Relaxed surfaces of Hf (P63/mmc)

Miller indices refer to the conventional cell with roughly a = 3.2 Å, c = 5.0 Å. A slab's termination, or an adsorbate's site, needn't be the most stable one. Unless it was free, the lattice is the bulk crystal's, which may come from another functional.

A (11-23) slab (Hf26), relaxed in r2SCAN:
26
Lattice="5.5394 0 0 2.7697 6.9634 0 0 0 29.4884" pbc="T T F"
Hf 0.89 1.573 7.67
Hf 1.815 4.474 8.225
Hf 3.675 0.573 8.799
Hf 4.691 3.451 9.221
Hf 3.628 6.359 9.733
Hf 1.854 2.343 10.39
Hf 6.463 5.337 10.971
Hf 4.645 1.271 11.57
Hf 3.701 4.197 12.129
Hf 1.823 0.163 12.703
Hf 6.477 3.092 13.288
Hf 7.39 6.018 13.893
Hf 3.685 1.994 14.465
Hf 4.624 4.928 15.023
Hf 0.92 0.904 15.595
Hf 1.832 3.83 16.2
Hf 6.487 6.759 16.785
Hf 4.609 2.725 17.359
Hf 3.664 5.651 17.918
Hf 1.846 1.586 18.517
Hf 6.455 4.579 19.099
Hf 4.681 0.563 19.755
Hf 3.618 3.471 20.267
Hf 4.634 6.349 20.689
Hf 6.495 2.448 21.264
Hf 7.419 5.349 21.818
